Relaxed structures from a DFT study of one Na atom on free-standing monolayer h-BN with a four-atom hole (one N and its three neighbours) whose 6 rim atoms are replaced by O

They can include metastable forms and reference structures, such as a clean host or a free molecule. Learned potentials proposed many of the starting structures, and made any amorphous part.

A slab (B33N29NaO6, net moment 1 μB), relaxed in r2SCAN+rVV10:
69
Lattice="14.9964 0 0 -7.4982 12.9873 0 0 0 14" pbc="T T F"
Na -0.001 -0.001 7.001
N 7.497 0.003 6.996
B 3.716 0.673 7.001
B 6.242 0.722 6.997
B 8.752 0.722 6.997
B 11.278 0.673 7
N 3.679 2.125 7
N 11.315 2.125 6.998
O -1.19 2.249 6.996
O 1.188 2.249 6.998
N 6.231 2.162 6.997
N 8.763 2.162 6.997
B 2.44 2.883 7
B 4.962 2.865 6.999
B 7.497 2.884 6.997
B 10.032 2.865 6.997
B 12.554 2.883 6.997
B -0.001 2.953 6.998
N -2.49 4.324 6.997
N 2.488 4.324 7.001
N 4.987 4.316 7
N 7.497 4.329 6.998
N 10.007 4.316 6.997
N -0.001 4.369 7
B 3.745 5.046 7.001
B 11.249 5.046 6.997
B -1.256 5.071 6.998
B 1.254 5.071 7.001
B 6.245 5.052 7
B 8.748 5.052 6.998
N -1.253 6.502 6.997
N 1.251 6.502 7.002
N 3.751 6.492 7.003
N 6.253 6.509 7.002
N 8.741 6.509 7
N 11.243 6.492 6.997
B -2.503 7.214 6.997
B -0.001 7.22 6.999
B 2.5 7.214 7.003
B 5 7.22 7.003
B 9.994 7.219 6.999
B 7.497 7.256 7.002
N -4.999 8.669 7
N -2.494 8.652 6.996
N -0.001 8.658 6.998
N 2.492 8.652 7.003
N 4.997 8.669 7.004
N 7.497 8.737 7.003
B -3.735 9.365 6.998
B -1.247 9.377 6.996
B 1.244 9.377 7
B 3.732 9.365 7.004
B 6.221 9.431 7.004
B 8.773 9.431 7.002
O -6.146 10.833 7.003
N -3.715 10.803 6.999
N -1.242 10.82 6.996
N 1.24 10.82 6.999
N 3.713 10.803 7.004
O 6.144 10.833 7.004
B -4.941 11.51 7.002
B -2.48 11.538 6.998
B -0.001 11.547 6.997
B 2.478 11.538 7.001
B 4.939 11.51 7.004
O -4.957 12.892 7.003
O 4.955 12.892 7.003
N -2.51 12.981 6.998
N 2.508 12.981 6.999
